Relaxed structures from a DFT study of AlHF2 adsorbed on Mo(110)

They can include metastable forms and reference structures, such as a clean host or a free molecule. Learned potentials proposed many of the starting structures, and made any amorphous part.

A slab (AlF2HMo64), relaxed in rev-vdW-DF2 with the first 32 atoms held:
68
Lattice="10.9074 0 0 -3.6358 10.2836 0 0 0 22.5" pbc="T T F"
Mo 0 0 6
Mo 2.727 0 6
Mo 5.454 0 6
Mo 8.181 0 6
Mo -0.909 2.571 6
Mo 1.818 2.571 6
Mo 4.545 2.571 6
Mo 7.272 2.571 6
Mo -1.818 5.142 6
Mo 0.909 5.142 6
Mo 3.636 5.142 6
Mo 6.363 5.142 6
Mo -2.727 7.713 6
Mo 0 7.713 6
Mo 2.727 7.713 6
Mo 5.454 7.713 6
Mo 0.909 1.285 8.226
Mo 3.636 1.285 8.226
Mo 6.363 1.285 8.226
Mo 9.089 1.285 8.226
Mo 0 3.856 8.226
Mo 2.727 3.856 8.226
Mo 5.454 3.856 8.226
Mo 8.181 3.856 8.226
Mo -0.909 6.427 8.226
Mo 1.818 6.427 8.226
Mo 4.545 6.427 8.226
Mo 7.272 6.427 8.226
Mo -1.818 8.998 8.226
Mo 0.909 8.998 8.226
Mo 3.636 8.998 8.226
Mo 6.363 8.998 8.226
Mo -0.897 2.583 10.441
Mo 0.009 0.007 10.457
Mo 2.73 0.003 10.458
Mo 1.822 2.569 10.462
Mo 4.547 2.566 10.46
Mo 7.273 2.571 10.471
Mo 0.91 5.143 10.467
Mo 3.635 5.137 10.461
Mo 6.361 5.147 10.454
Mo 9.084 5.145 10.47
Mo -0.002 7.714 10.468
Mo 2.723 7.705 10.457
Mo 5.445 7.712 10.455
Mo 8.176 7.715 10.462
Mo 1.825 10.277 10.475
Mo 4.545 10.275 10.466
Mo 0.911 1.276 12.604
Mo 3.651 1.291 12.609
Mo 6.346 1.347 12.616
Mo 9.081 1.268 12.645
Mo 0.002 3.842 12.595
Mo 2.728 3.854 12.599
Mo 5.448 3.88 12.603
Mo 8.173 3.891 12.592
Mo -0.906 6.423 12.602
Mo 1.796 6.409 12.595
Mo 4.555 6.416 12.594
Mo 7.261 6.453 12.613
Mo 3.63 8.947 12.645
Mo -1.811 8.999 12.603
Mo 0.886 8.998 12.592
Mo 6.391 9.007 12.62
H 7.894 1.541 14.057
F 3.559 9.269 14.885
Al 5.108 10.112 14.866
F 9.248 0.079 16.427

A slab (AlF2HMo64), relaxed in rev-vdW-DF2 with the first 32 atoms held:
68
Lattice="10.9074 0 0 -3.6358 10.2836 0 0 0 22.5" pbc="T T F"
Mo 0 0 6
Mo 2.727 0 6
Mo 5.454 0 6
Mo 8.181 0 6
Mo -0.909 2.571 6
Mo 1.818 2.571 6
Mo 4.545 2.571 6
Mo 7.272 2.571 6
Mo -1.818 5.142 6
Mo 0.909 5.142 6
Mo 3.636 5.142 6
Mo 6.363 5.142 6
Mo -2.727 7.713 6
Mo 0 7.713 6
Mo 2.727 7.713 6
Mo 5.454 7.713 6
Mo 0.909 1.285 8.226
Mo 3.636 1.285 8.226
Mo 6.363 1.285 8.226
Mo 9.089 1.285 8.226
Mo 0 3.856 8.226
Mo 2.727 3.856 8.226
Mo 5.454 3.856 8.226
Mo 8.181 3.856 8.226
Mo -0.909 6.427 8.226
Mo 1.818 6.427 8.226
Mo 4.545 6.427 8.226
Mo 7.272 6.427 8.226
Mo -1.818 8.998 8.226
Mo 0.909 8.998 8.226
Mo 3.636 8.998 8.226
Mo 6.363 8.998 8.226
Mo 0.004 0.019 10.446
Mo -2.715 7.735 10.436
Mo 2.729 0.001 10.468
Mo 8.183 0 10.462
Mo 1.822 2.576 10.466
Mo 4.545 2.57 10.47
Mo 7.277 2.57 10.465
Mo 9.994 2.574 10.46
Mo 0.906 5.142 10.458
Mo 3.628 5.141 10.461
Mo 6.347 5.144 10.465
Mo 9.083 5.146 10.467
Mo 0.003 7.711 10.462
Mo 2.741 7.703 10.469
Mo 5.458 7.703 10.469
Mo 1.819 10.282 10.468
Mo 0.898 1.274 12.591
Mo 3.631 1.281 12.611
Mo 6.361 1.277 12.598
Mo 9.083 1.277 12.616
Mo 2.715 3.84 12.594
Mo 5.448 3.835 12.573
Mo 8.194 3.835 12.612
Mo 0.001 3.852 12.597
Mo -0.88 6.424 12.601
Mo 1.801 6.42 12.597
Mo 7.31 6.422 12.641
Mo -1.806 8.992 12.599
Mo 0.91 9.004 12.602
Mo 3.649 9.006 12.602
Mo 6.354 9.021 12.592
Mo 4.493 6.422 12.687
H 7.443 6.013 14.422
F 4.723 6.462 14.923
Al 6.253 7.349 14.87
F 6.627 7.942 16.374
